Relaxed point defects in Ga3AlN4 (Cm)

Each is one defect in a periodic cell, named by the atoms that it adds and removes. Nearby atoms may have rearranged, and its site needn't be the most stable one. Unless it was free, the lattice is the bulk crystal's, which may come from another functional.

Mn in place of one Al atom (Al8Ga27MnN36, atomic moments summing to 3.7 μB), relaxed in r2SCAN:
72
Lattice="0 -9.4907 0 9.0704 0 4.8358 -8.3997 -4.7454 4.8317" pbc="T T T"
Ga -0.001 -6.321 0.008
Ga -0.001 -3.167 0.008
N -1.462 -9.49 1.274
N -1.477 -6.333 1.271
N -1.477 -3.155 1.271
Ga -1.301 -7.911 2.393
Ga -1.326 -4.744 2.372
Ga -1.301 -1.579 2.394
Ga -4.419 -11.069 2.81
Ga 1.409 -9.492 2.8
Ga -4.419 -7.916 2.809
Ga 1.39 -6.332 2.806
Ga -4.425 -4.747 2.821
Ga 1.39 -3.162 2.807
N 0.406 -11.066 3.347
N 6.235 -9.493 3.347
N 0.406 -7.919 3.347
N 0.376 -4.748 3.27
N -5.409 -12.649 3.361
N -5.418 -9.493 3.356
N -5.408 -6.336 3.361
N 6.217 -6.323 3.36
N 6.216 -3.172 3.361
N -2.705 -11.065 3.72
N 3.12 -9.49 3.723
N -2.706 -7.915 3.72
N 3.104 -6.323 3.731
N -2.703 -4.744 3.734
N 3.105 -3.166 3.732
Ga -2.567 -12.642 4.827
Ga 3.25 -11.069 4.834
Ga -2.568 -9.489 4.835
Ga 3.25 -7.909 4.834
Ga -2.568 -6.337 4.826
Ga -8.394 -4.744 4.832
Ga 3.232 -4.745 4.841
Al -5.708 -12.654 5.225
Al 0.125 -11.046 5.217
Al -5.716 -9.492 5.224
Al 5.934 -9.492 5.219
Al 0.125 -7.939 5.217
Al -5.709 -6.33 5.225
Al 5.919 -6.331 5.224
Mn 0.095 -4.748 5.247
Al 5.919 -3.162 5.224
N -0.826 -12.567 5.735
N -6.643 -11.077 5.712
N -0.821 -9.493 5.722
N -6.643 -7.908 5.713
N 4.998 -7.915 5.717
N -0.826 -6.419 5.735
N -6.639 -4.747 5.71
N 4.986 -4.747 5.726
N 4.998 -1.579 5.717
N -4.03 -12.651 6.113
N 1.793 -11.066 6.117
N -4.038 -9.49 6.11
N 1.793 -7.913 6.117
N -4.03 -6.33 6.113
N 1.806 -4.744 6.194
Ga -3.882 -11.068 7.232
Ga 1.95 -9.49 7.24
Ga -3.882 -7.912 7.233
Ga -3.87 -4.745 7.228
Ga 1.951 -12.63 7.261
Ga 1.952 -6.35 7.261
Ga -1.177 -9.492 7.645
Ga -1.17 -12.644 7.655
Ga -1.17 -6.34 7.656
N 0.539 -12.647 8.573
N 0.538 -9.489 8.563
N 0.539 -6.332 8.573

Mn in place of one Al atom (Al8Ga27MnN36, charge -2, atomic moments summing to 2.1 μB), loosely relaxed in r2SCAN:
72
Lattice="0 -9.4907 0 9.0704 0 4.8358 -8.3997 -4.7454 4.8317" pbc="T T T"
Ga 0.004 -3.16 0.002
N -1.464 -9.488 1.28
N -1.468 -6.332 1.274
N -1.469 -3.153 1.274
Ga -1.301 -7.907 2.403
Ga -1.295 -4.743 2.39
Ga -1.301 -1.581 2.402
Ga -4.422 -11.074 2.817
Ga 1.403 -9.494 2.812
Ga -4.423 -7.912 2.817
Ga 1.414 -6.335 2.797
Ga -4.416 -4.747 2.823
Ga 1.409 -3.165 2.803
N 0.439 -4.754 3.194
N -5.411 -12.654 3.358
N 0.406 -11.075 3.355
N -5.424 -9.494 3.353
N 6.219 -9.494 3.367
N 0.406 -7.915 3.353
N -5.415 -6.333 3.353
N 6.208 -6.317 3.379
N 6.208 -3.181 3.377
N -2.712 -11.064 3.721
N 3.116 -9.49 3.731
N -2.712 -7.912 3.724
N 3.122 -6.326 3.73
N -2.696 -4.739 3.738
N 3.121 -3.16 3.73
Ga -2.565 -12.639 4.849
Ga -8.396 -11.071 4.833
Ga -2.559 -9.49 4.835
Ga 3.25 -7.907 4.836
Ga -2.569 -6.334 4.844
Ga 3.257 -4.743 4.842
Ga 3.249 -1.582 4.837
Al -5.713 -12.662 5.215
Al 0.106 -11.076 5.232
Al -5.715 -9.492 5.22
Al 5.931 -9.493 5.228
Al 0.106 -7.912 5.229
Al -5.714 -6.324 5.212
Al 5.929 -6.331 5.234
Mn 0.085 -4.747 5.189
Al 5.928 -3.165 5.233
N -6.631 -11.085 5.691
N -0.814 -9.493 5.722
N -6.632 -7.901 5.696
N 5 -7.914 5.725
N -6.648 -4.749 5.714
N 5.017 -4.749 5.735
N 5 -1.582 5.725
N -0.887 -12.534 5.779
N -0.886 -6.448 5.771
N -4.054 -12.654 6.115
N 1.787 -11.066 6.114
N -4.038 -9.488 6.106
N 1.787 -7.912 6.113
N -4.053 -6.324 6.114
N 1.86 -4.742 6.152
Ga -3.874 -11.071 7.23
Ga 1.943 -9.49 7.233
Ga -3.876 -7.907 7.231
Ga 1.941 -6.322 7.229
Ga -3.876 -4.744 7.231
Ga 1.944 -3.167 7.231
Ga -1.181 -9.494 7.647
Ga -1.181 -12.645 7.658
Ga -1.183 -6.339 7.656
N 0.539 -12.649 8.568
N 0.538 -9.487 8.564
N 0.537 -6.329 8.567
Ga 0.669 -4.744 9.661

Mn in place of one Al atom (Al8Ga27MnN36, charge -1, atomic moments summing to 4.6 μB), relaxed in r2SCAN:
72
Lattice="0 -9.4907 0 9.0704 0 4.8358 -8.3997 -4.7454 4.8317" pbc="T T T"
Ga 0.002 -6.327 0.002
Ga 0.002 -3.161 0.002
N -1.462 -9.49 1.278
N -1.468 -6.339 1.27
N -1.469 -3.151 1.271
Ga -1.297 -7.907 2.4
Ga -1.303 -4.745 2.384
Ga -1.298 -1.582 2.4
Ga -4.421 -11.07 2.813
Ga 1.401 -9.491 2.813
Ga -4.421 -7.916 2.813
Ga 1.404 -6.324 2.796
Ga -4.423 -4.747 2.814
Ga 1.403 -3.168 2.796
N 0.425 -4.746 3.191
N -5.426 -9.493 3.347
N -5.4 -12.648 3.368
N 0.407 -11.072 3.354
N 6.224 -9.492 3.365
N 0.407 -7.911 3.354
N -5.4 -6.339 3.367
N 6.21 -6.316 3.375
N 6.209 -3.177 3.376
N -2.712 -11.063 3.716
N 3.115 -9.49 3.732
N -2.712 -7.917 3.716
N 3.116 -6.326 3.726
N -2.704 -4.745 3.731
N 3.116 -3.164 3.727
Ga -2.578 -12.643 4.841
Ga -2.562 -9.49 4.833
Ga 3.245 -7.903 4.835
Ga -2.578 -6.337 4.841
Ga 3.267 -4.745 4.841
Ga 3.245 -1.585 4.835
Al -5.713 -12.658 5.222
Al 0.101 -11.071 5.231
Al -5.717 -9.492 5.216
Al 5.93 -9.492 5.227
Al 0.101 -7.914 5.231
Al -5.714 -6.325 5.222
Al 5.928 -6.328 5.232
Mn 0.112 -4.748 5.229
Al 5.928 -3.165 5.232
N -6.636 -11.082 5.693
N -0.82 -9.493 5.722
N -6.636 -7.902 5.693
N 4.996 -7.913 5.721
N -6.649 -4.746 5.715
N 5.023 -4.747 5.73
N 4.995 -1.581 5.721
N -0.909 -12.523 5.767
N -0.91 -6.463 5.768
N -4.052 -12.656 6.12
N 1.786 -11.072 6.116
N -4.037 -9.49 6.107
N 1.787 -7.909 6.116
N -4.053 -6.324 6.121
N 1.931 -4.746 6.189
Ga -3.877 -11.072 7.231
Ga 1.939 -9.491 7.23
Ga -3.878 -7.907 7.232
Ga 1.961 -6.327 7.243
Ga -3.875 -4.744 7.235
Ga 1.962 -3.164 7.242
Ga -1.184 -12.642 7.649
Ga -1.184 -9.491 7.645
Ga -1.184 -6.342 7.649
N 0.539 -12.651 8.562
N 0.535 -9.49 8.561
N 0.539 -6.328 8.562
Ga 0.671 -4.744 9.661

Mn in place of one Al atom (Al8Ga27MnN36, charge +1, atomic moments summing to 2.9 μB), relaxed in r2SCAN:
72
Lattice="0 -9.4907 0 9.0704 0 4.8358 -8.3997 -4.7454 4.8317" pbc="T T T"
Ga 0.007 -9.489 0.003
Ga 0.002 -6.319 0.008
Ga 0.001 -3.168 0.005
N -1.459 -9.494 1.274
N -1.463 -6.326 1.286
N -1.459 -3.17 1.288
Ga -1.302 -7.918 2.394
Ga -1.334 -4.75 2.394
Ga -1.301 -1.578 2.397
Ga -4.422 -11.071 2.811
Ga 1.412 -9.5 2.803
Ga -4.423 -7.916 2.806
Ga 1.414 -6.37 2.817
Ga -4.429 -4.743 2.815
Ga 1.412 -3.14 2.823
N -5.431 -12.656 3.346
N 6.231 -9.491 3.346
N 0.404 -7.928 3.346
N -5.431 -6.327 3.344
N 0.403 -11.073 3.354
N -5.417 -9.492 3.362
N 6.224 -6.322 3.36
N 0.401 -4.767 3.387
N 6.229 -3.163 3.354
N -2.704 -11.07 3.727
N 3.122 -9.492 3.723
N -2.708 -7.913 3.721
N 3.117 -6.331 3.732
N -2.71 -4.742 3.737
N 3.118 -3.16 3.731
Ga -2.587 -12.642 4.828
Ga 3.261 -11.065 4.837
Ga -2.575 -9.489 4.836
Ga 3.262 -7.916 4.835
Ga -2.593 -6.338 4.816
Ga 3.259 -4.744 4.809
Al -5.718 -12.656 5.221
Al 0.129 -11.036 5.219
Al -5.713 -9.494 5.231
Al 5.935 -9.495 5.223
Al 0.129 -7.945 5.208
Al -5.719 -6.33 5.222
Al 5.927 -6.33 5.229
Mn 0.072 -4.74 5.234
Al 5.93 -3.161 5.228
N -0.805 -12.603 5.731
N -6.649 -11.073 5.728
N -0.826 -9.488 5.722
N -6.652 -7.917 5.732
N 5.006 -7.914 5.719
N -0.808 -6.373 5.699
N -6.641 -4.75 5.713
N 4.987 -4.746 5.723
N 5.006 -1.583 5.722
N -4.035 -12.651 6.11
N 1.794 -11.056 6.111
N -4.036 -9.49 6.115
N 1.792 -7.913 6.108
N -4.033 -6.33 6.107
N 1.733 -4.727 6.1
Ga 1.932 -12.612 7.244
Ga -3.874 -11.069 7.229
Ga 1.954 -9.486 7.243
Ga -3.874 -7.91 7.227
Ga 1.934 -6.354 7.237
Ga -3.876 -4.744 7.225
Ga -1.169 -9.49 7.647
Ga -1.177 -12.646 7.677
Ga -1.173 -6.328 7.666
N 0.538 -12.648 8.57
N 0.543 -9.489 8.564
N 0.541 -6.328 8.562

Mn in place of one Al atom (Al8Ga27MnN36, charge +3, atomic moments summing to 1.1 μB), loosely relaxed in r2SCAN:
72
Lattice="0 -9.4907 0 9.0704 0 4.8358 -8.3997 -4.7454 4.8317" pbc="T T T"
Ga 0.011 -9.494 0.02
Ga 0.004 -6.324 0.016
Ga 0.001 -3.176 0.016
N -1.46 -9.49 1.281
N -1.46 -6.321 1.289
N -1.46 -3.17 1.287
Ga -1.3 -7.92 2.401
Ga -1.354 -4.746 2.39
Ga -1.301 -1.581 2.399
Ga -4.42 -11.069 2.807
Ga 1.411 -9.491 2.807
Ga -4.422 -7.91 2.809
Ga 1.432 -6.381 2.81
Ga -4.447 -4.746 2.793
Ga 1.433 -3.108 2.81
N -5.435 -12.658 3.344
N 0.402 -11.068 3.35
N -5.437 -6.325 3.345
N 6.236 -6.332 3.342
N 6.235 -3.16 3.343
N -5.416 -9.493 3.359
N 6.222 -9.492 3.359
N 0.402 -7.91 3.351
N 0.387 -4.744 3.441
N -2.701 -11.076 3.734
N 3.118 -9.489 3.73
N -2.702 -7.904 3.736
N 3.12 -6.332 3.726
N -2.732 -4.745 3.716
N 3.122 -3.156 3.726
Ga -2.575 -9.497 4.84
Ga 3.269 -7.919 4.84
Ga -2.622 -6.318 4.807
Ga 3.278 -4.744 4.782
Ga -2.622 -3.174 4.803
Ga 3.268 -1.577 4.838
Al -5.72 -12.656 5.224
Al 0.139 -11.045 5.202
Al -5.711 -9.487 5.23
Al 5.93 -9.491 5.238
Al 0.138 -7.936 5.206
Al -5.722 -6.322 5.225
Al 5.927 -6.33 5.222
Mn 0.105 -4.743 5.217
Al 5.927 -3.158 5.222
N -6.654 -11.065 5.732
N -0.821 -9.492 5.718
N -6.654 -7.914 5.733
N 5.006 -7.908 5.727
N -0.785 -6.263 5.7
N -6.643 -4.743 5.721
N 4.983 -4.745 5.709
N -0.788 -3.226 5.699
N 5.005 -1.583 5.725
N -4.032 -12.654 6.111
N 1.789 -11.071 6.108
N -4.035 -9.489 6.116
N 1.789 -7.914 6.111
N -4.032 -6.324 6.111
N 1.702 -4.746 6.062
Ga -3.865 -11.076 7.221
Ga 1.959 -9.498 7.247
Ga -3.867 -7.91 7.223
Ga -3.88 -4.747 7.235
Ga 1.937 -12.606 7.261
Ga 1.934 -6.379 7.264
Ga -1.166 -9.489 7.644
Ga -1.18 -12.67 7.698
Ga -1.183 -6.316 7.698
N 0.538 -12.653 8.567
N 0.542 -9.491 8.561
N 0.535 -6.327 8.568

Cd in place of one Al atom (Al8CdGa27N36, charge -1), relaxed in r2SCAN:
72
Lattice="0 -9.4907 0 9.0704 0 4.8358 -8.3997 -4.7454 4.8317" pbc="T T T"
N -1.461 -9.49 1.278
N -1.47 -6.347 1.265
N -1.47 -3.14 1.265
Ga -1.296 -7.907 2.401
Ga -1.315 -4.744 2.362
Ga -1.296 -1.581 2.402
Ga -4.419 -11.063 2.812
Ga 1.401 -9.492 2.812
Ga -4.419 -7.921 2.811
Ga 1.415 -6.336 2.769
Ga -4.425 -4.747 2.813
Ga 1.415 -3.16 2.77
N 0.444 -4.748 3.063
N -5.429 -9.492 3.342
N -5.38 -12.641 3.379
N 0.41 -11.077 3.356
N 6.223 -9.492 3.369
N 0.409 -7.909 3.356
N -5.381 -6.344 3.379
N 6.198 -6.308 3.386
N 6.196 -3.186 3.387
N -2.714 -11.056 3.71
N 3.111 -9.49 3.735
N -2.714 -7.923 3.71
N 3.112 -6.324 3.727
N -2.695 -4.744 3.736
N 3.112 -3.167 3.728
Ga -2.602 -12.632 4.838
Ga -8.398 -11.072 4.831
Ga -2.559 -9.489 4.834
Ga -8.398 -7.905 4.83
Ga 3.242 -7.902 4.835
Ga -2.602 -6.347 4.838
Ga 3.297 -4.746 4.84
Ga 3.242 -1.587 4.835
Al -5.711 -12.661 5.222
Al 0.097 -11.058 5.235
Al -5.716 -9.492 5.209
Al 5.928 -9.492 5.23
Al 0.097 -7.929 5.235
Al -5.712 -6.322 5.222
Al 5.929 -6.331 5.236
Cd 0.124 -4.748 5.224
Al 5.928 -3.163 5.237
N -6.631 -11.089 5.673
N -0.82 -9.493 5.725
N -6.631 -7.895 5.673
N 4.992 -7.913 5.72
N -6.655 -4.746 5.713
N 5.044 -4.748 5.737
N 4.991 -1.58 5.72
N -0.972 -12.438 5.798
N -0.974 -6.55 5.798
N -4.062 -12.658 6.129
N 1.785 -11.075 6.118
N -4.038 -9.49 6.105
N 1.784 -7.904 6.118
N -4.062 -6.321 6.129
N 2.05 -4.744 6.253
Ga -3.879 -11.072 7.232
Ga 1.937 -9.49 7.229
Ga -3.88 -7.908 7.232
Ga -3.876 -4.744 7.24
Ga 1.983 -12.641 7.262
Ga 1.983 -6.338 7.262
Ga -1.191 -9.492 7.647
Ga -1.197 -12.629 7.666
Ga -1.2 -6.356 7.666
N 0.538 -12.651 8.556
N 0.531 -9.489 8.56
N 0.536 -6.326 8.555
Ga 0.667 -4.744 9.657

Cd in place of one Al atom (Al8CdGa27N36, charge +1, atomic moments summing to 1.6 μB), relaxed in r2SCAN:
72
Lattice="0 -9.4907 0 9.0704 0 4.8358 -8.3997 -4.7454 4.8317" pbc="T T T"
Ga 0 -9.488 0
Ga 0 -6.323 0.001
N -1.462 -9.494 1.277
N -1.475 -6.348 1.263
N -1.47 -3.145 1.268
Ga -1.324 -4.753 2.341
Ga -1.303 -7.914 2.394
Ga -1.296 -1.579 2.4
Ga -4.418 -11.06 2.808
Ga 1.403 -9.494 2.805
Ga -4.424 -7.927 2.797
Ga 1.424 -6.363 2.764
Ga -4.416 -4.742 2.817
Ga 1.421 -3.14 2.782
N 0.44 -4.759 3.08
N -5.425 -9.492 3.347
N 0.404 -7.912 3.35
N -5.378 -12.645 3.378
N 0.408 -11.076 3.358
N 6.227 -9.488 3.361
N -5.388 -6.339 3.371
N 6.2 -6.304 3.38
N 6.203 -3.177 3.373
N -2.708 -11.062 3.718
N 3.109 -9.491 3.73
N -2.72 -7.927 3.705
N 3.109 -6.325 3.728
N -2.682 -4.748 3.738
N 3.113 -3.163 3.731
Ga -2.608 -12.637 4.835
Ga 3.249 -11.07 4.839
Ga -2.574 -9.491 4.838
Ga 3.247 -7.91 4.834
Ga -2.618 -6.363 4.824
Ga 3.301 -4.748 4.818
Al -5.711 -12.663 5.226
Al 0.118 -11.034 5.227
Al -5.715 -9.495 5.213
Al 5.927 -9.49 5.23
Al 0.117 -7.949 5.219
Al -5.719 -6.319 5.228
Al 5.923 -6.337 5.233
Cd 0.113 -4.744 5.221
Al 5.924 -3.152 5.234
N -6.635 -11.087 5.68
N -0.836 -9.49 5.728
N -6.642 -7.903 5.691
N 4.99 -7.913 5.715
N -6.652 -4.746 5.713
N 5.027 -4.745 5.737
N 4.995 -1.578 5.723
N -0.949 -12.439 5.804
N -0.962 -6.545 5.783
N -4.05 -12.658 6.127
N 1.789 -11.071 6.12
N -4.042 -9.49 6.109
N 1.786 -7.904 6.116
N -4.056 -6.324 6.124
N 2.025 -4.73 6.256
Ga -3.879 -11.069 7.231
Ga 1.942 -9.489 7.237
Ga -3.88 -7.913 7.228
Ga -3.877 -4.745 7.241
Ga 1.983 -12.613 7.282
Ga 1.973 -6.361 7.27
Ga -1.195 -12.623 7.691
Ga -1.185 -9.491 7.652
Ga -1.194 -6.34 7.679
N 0.54 -12.651 8.562
N 0.533 -9.488 8.56
N 0.537 -6.324 8.559
Ga 0.671 -7.911 9.666

Cd in place of one Al atom (Al8CdGa27N36, atomic moments summing to 0.8 μB), relaxed in r2SCAN:
72
Lattice="0 -9.4907 0 9.0704 0 4.8358 -8.3997 -4.7454 4.8317" pbc="T T T"
Ga 0 -6.326 0
Ga 0.001 -3.162 0
N -1.46 -9.491 1.276
N -1.473 -6.347 1.264
N -1.472 -3.141 1.264
Ga -1.328 -4.746 2.345
Ga -1.299 -7.911 2.395
Ga -1.298 -1.578 2.4
Ga -4.42 -11.062 2.808
Ga 1.404 -9.494 2.807
Ga -4.418 -7.925 2.806
Ga 1.419 -6.349 2.768
Ga -4.427 -4.745 2.815
Ga 1.415 -3.149 2.782
N 0.43 -4.756 3.073
N -5.428 -9.492 3.345
N -5.382 -12.641 3.378
N 0.407 -11.075 3.357
N 6.228 -9.489 3.362
N 0.409 -7.912 3.351
N -5.382 -6.347 3.381
N 6.2 -6.305 3.383
N 6.203 -3.181 3.375
N -2.714 -11.057 3.71
N 3.111 -9.492 3.733
N -2.713 -7.927 3.708
N 3.11 -6.325 3.727
N -2.69 -4.744 3.738
N 3.11 -3.169 3.733
Ga -2.609 -12.628 4.833
Ga -2.569 -9.493 4.833
Ga 3.248 -7.906 4.834
Ga -2.615 -6.354 4.824
Ga 3.295 -4.751 4.837
Ga 3.245 -1.583 4.838
Al -5.711 -12.661 5.223
Al 0.109 -11.045 5.23
Al -5.714 -9.494 5.211
Al 5.93 -9.49 5.23
Al 0.12 -7.943 5.222
Al -5.713 -6.321 5.23
Al 5.925 -6.332 5.235
Cd 0.125 -4.74 5.227
Al 5.925 -3.155 5.235
N -6.634 -11.086 5.678
N -0.83 -9.487 5.728
N -6.638 -7.901 5.689
N 4.993 -7.913 5.717
N -6.652 -4.747 5.713
N 5.035 -4.744 5.736
N 4.992 -1.577 5.718
N -0.964 -12.436 5.794
N -0.966 -6.555 5.787
N -4.058 -12.658 6.128
N 1.785 -11.073 6.119
N -4.04 -9.49 6.108
N 1.789 -7.905 6.118
N -4.055 -6.325 6.13
N 2.028 -4.743 6.258
Ga -3.876 -14.234 7.241
Ga -3.879 -11.071 7.231
Ga 1.941 -9.491 7.234
Ga -3.883 -7.913 7.232
Ga 1.981 -12.631 7.272
Ga 1.987 -6.351 7.27
Ga -1.194 -12.624 7.674
Ga -1.185 -9.493 7.651
Ga -1.191 -6.343 7.678
N 0.537 -12.65 8.559
N 0.533 -9.488 8.561
N 0.54 -6.326 8.557
Ga 0.671 -4.742 9.662

Hg in place of one Ga atom (Al9Ga26HgN36, charge -1), loosely relaxed in r2SCAN:
72
Lattice="0 -9.4907 0 9.0704 0 4.8358 -8.3997 -4.7454 4.8317" pbc="T T T"
N -1.463 -9.489 1.274
N -1.47 -6.308 1.259
N -1.47 -3.18 1.259
Ga -1.332 -7.89 2.391
Ga -1.289 -4.744 2.399
Ga -1.331 -1.598 2.391
Ga -4.417 -11.065 2.809
Hg 1.444 -9.493 2.808
Ga -4.419 -7.919 2.808
Ga 1.388 -6.319 2.816
Ga -4.425 -4.747 2.801
Ga 1.388 -3.176 2.816
N -5.406 -12.637 3.311
N -5.432 -9.493 3.344
N -5.406 -6.347 3.311
N 6.269 -9.493 3.363
N 0.252 -7.704 3.42
N 6.211 -6.326 3.353
N 0.401 -4.748 3.36
N 6.212 -3.169 3.353
N 0.252 -1.792 3.421
N -2.729 -11.067 3.739
N -2.73 -7.911 3.738
N 3.112 -6.327 3.728
N -2.709 -4.744 3.721
N 3.112 -3.162 3.728
N 3.391 -9.489 3.875
Ga -8.396 -11.07 4.831
Ga -2.573 -9.489 4.837
Ga -8.396 -7.91 4.831
Ga -2.571 -6.327 4.832
Ga 3.24 -4.745 4.83
Ga -2.572 -3.162 4.833
Ga 3.28 -7.888 4.862
Ga 3.281 -1.601 4.862
Al -5.706 -12.651 5.18
Al 0.087 -11.097 5.238
Al -5.722 -9.492 5.216
Al 5.919 -9.493 5.216
Al 0.088 -7.888 5.238
Al -5.705 -6.334 5.18
Al 5.931 -6.318 5.223
Al 0.094 -4.748 5.225
Al 5.932 -3.175 5.223
N -6.602 -4.747 5.427
N -6.642 -11.075 5.711
N -0.827 -9.493 5.729
N -6.642 -7.91 5.711
N 5.035 -7.893 5.743
N 4.991 -4.747 5.71
N 5.035 -1.602 5.743
N -0.845 -6.314 5.752
N -0.845 -3.181 5.751
N -4.041 -12.657 6.106
N 1.781 -11.076 6.106
N -4.047 -9.49 6.11
N 1.781 -7.905 6.107
N -4.04 -6.323 6.106
N 1.777 -4.745 6.111
Ga -3.89 -11.076 7.226
Ga 1.937 -9.491 7.219
Ga -3.889 -7.903 7.226
Ga 1.944 -6.328 7.232
Ga -3.83 -4.744 7.231
Ga 1.944 -3.163 7.231
Ga -1.183 -9.492 7.649
Ga -1.179 -12.651 7.657
Ga -1.178 -6.333 7.657
N 0.532 -12.634 8.548
N 0.532 -6.345 8.549
N 0.537 -9.491 8.555
Ga 0.667 -4.744 9.636

Hg in place of one Ga atom (Al9Ga26HgN36, charge +1, atomic moments summing to 1.5 μB), loosely relaxed in r2SCAN:
72
Lattice="0 -9.4907 0 9.0704 0 4.8358 -8.3997 -4.7454 4.8317" pbc="T T T"
N -1.435 -9.489 1.283
N -1.463 -6.319 1.269
N -1.465 -3.173 1.267
Ga -1.351 -7.889 2.393
Ga -1.313 -4.746 2.395
Ga -1.354 -1.6 2.383
Hg 1.403 -9.46 2.736
Ga -4.42 -11.063 2.809
Ga -4.42 -7.924 2.809
Ga 1.418 -6.297 2.805
Ga -4.422 -4.75 2.797
Ga 1.426 -3.199 2.795
N -5.406 -12.643 3.306
N -5.425 -9.495 3.348
N -5.405 -6.349 3.303
N 6.236 -9.491 3.364
N 6.217 -6.328 3.356
N 0.386 -4.742 3.361
N 6.215 -3.167 3.355
N 0.282 -1.77 3.432
N 0.275 -7.719 3.45
N -2.72 -11.067 3.736
N -2.723 -7.912 3.738
N 3.116 -6.327 3.73
N -2.712 -4.745 3.723
N 3.117 -3.16 3.728
N 3.337 -9.487 3.85
Ga -2.581 -9.488 4.843
Ga -2.575 -6.324 4.829
Ga 3.249 -4.744 4.839
Ga -2.578 -3.165 4.828
Ga 3.27 -7.861 4.888
Ga 3.272 -1.627 4.883
Al -5.69 -12.635 5.163
Al -5.717 -9.498 5.213
Al 5.94 -9.49 5.228
Al -5.687 -6.36 5.159
Al 5.931 -6.319 5.22
Al 0.097 -4.745 5.24
Al 5.931 -3.177 5.218
Al 0.084 -11.081 5.29
Al 0.079 -7.886 5.294
N -6.588 -4.76 5.45
N -6.646 -11.083 5.715
N -0.832 -9.488 5.733
N -6.646 -7.912 5.708
N 5.03 -7.908 5.731
N -0.849 -6.307 5.748
N 4.999 -4.747 5.709
N -0.845 -3.175 5.738
N 5.03 -1.586 5.73
N -4.043 -12.652 6.105
N 1.784 -11.069 6.114
N -4.049 -9.493 6.113
N 1.782 -7.911 6.117
N -4.044 -6.331 6.104
N 1.78 -4.745 6.108
Ga -3.879 -11.072 7.227
Ga 1.943 -9.491 7.237
Ga -3.878 -7.911 7.224
Ga 1.946 -6.324 7.229
Ga -3.829 -4.747 7.185
Ga 1.947 -3.168 7.226
Ga -1.186 -12.645 7.654
Ga -1.185 -9.492 7.66
Ga -1.189 -6.337 7.658
N 0.531 -12.641 8.545
N 0.529 -6.344 8.545
N 0.536 -9.494 8.561
Ga 0.664 -4.749 9.61
Ga 0.674 -11.072 9.664
Ga 0.672 -7.913 9.661

Hg in place of one Ga atom (Al9Ga26HgN36, charge +3), loosely relaxed in r2SCAN:
72
Lattice="0 -9.4907 0 9.0704 0 4.8358 -8.3997 -4.7454 4.8317" pbc="T T T"
Ga -0.016 -3.19 0.015
N 1.721 -3.166 0.922
N -1.427 -9.479 1.311
N -1.445 -6.332 1.28
N -1.475 -3.172 1.283
N 3.528 -1.526 2.023
Ga -1.262 -7.905 2.378
Ga -1.284 -4.741 2.371
Ga -1.285 -1.586 2.372
Ga 1.248 -9.511 2.638
Ga 4.486 -3.249 2.555
Ga -4.413 -11.05 2.807
Ga 1.399 -6.34 2.795
Ga -4.426 -4.732 2.831
Ga 1.372 -3.244 2.846
Ga -4.417 -7.903 2.863
N 3.02 -0.897 3.043
N -5.408 -12.631 3.29
N 6.221 -6.312 3.34
N 0.411 -1.62 3.338
N -5.406 -9.478 3.361
N 0.446 -7.938 3.364
N -5.387 -6.32 3.419
N 0.375 -4.801 3.382
N 6.218 -3.165 3.366
N 6.549 -0.022 3.536
N -2.68 -10.991 3.671
N -2.686 -7.877 3.731
N 3.127 -6.396 3.698
N -2.707 -4.704 3.745
N 3.063 -3.374 3.821
Ga -2.281 -6.292 4.614
Ga -2.527 -12.548 4.753
Ga -8.382 -11.027 4.834
Ga -2.547 -9.462 4.836
Ga 3.254 -4.854 4.926
Ga 3.274 -1.782 4.869
Ga 3.302 -7.691 5.023
Al -5.798 -12.572 5.126
Al 0.124 -11.056 5.203
Al -5.717 -9.455 5.221
Al 0.15 -7.945 5.226
Al -5.972 -6.266 5.193
Al 5.972 -6.324 5.217
Al 0.135 -4.729 5.25
Al 5.927 -3.188 5.242
Al 5.973 -9.516 5.299
N -6.742 -14.13 5.612
N -6.665 -11.008 5.723
N -0.808 -9.487 5.716
N 5.027 -7.925 5.743
N -0.781 -6.344 5.747
N 5.016 -4.785 5.749
N -0.807 -3.145 5.706
N 4.995 -1.587 5.698
N -4.109 -12.349 5.865
N 1.81 -11.045 6.066
N -4.029 -9.372 6.089
N 1.814 -7.922 6.129
N 1.781 -4.782 6.16
Hg -3.46 -13.807 7.164
Ga -3.872 -10.96 7.192
Ga 1.972 -9.514 7.25
Ga 1.977 -3.149 7.199
Ga 1.96 -6.326 7.289
Ga -1.064 -12.567 7.645
Ga -1.164 -9.485 7.633
Ga -1.11 -6.391 7.681
N 0.604 -12.578 8.537
N 0.541 -9.474 8.542
N 0.581 -6.355 8.596
Ga 0.596 -14.18 9.59
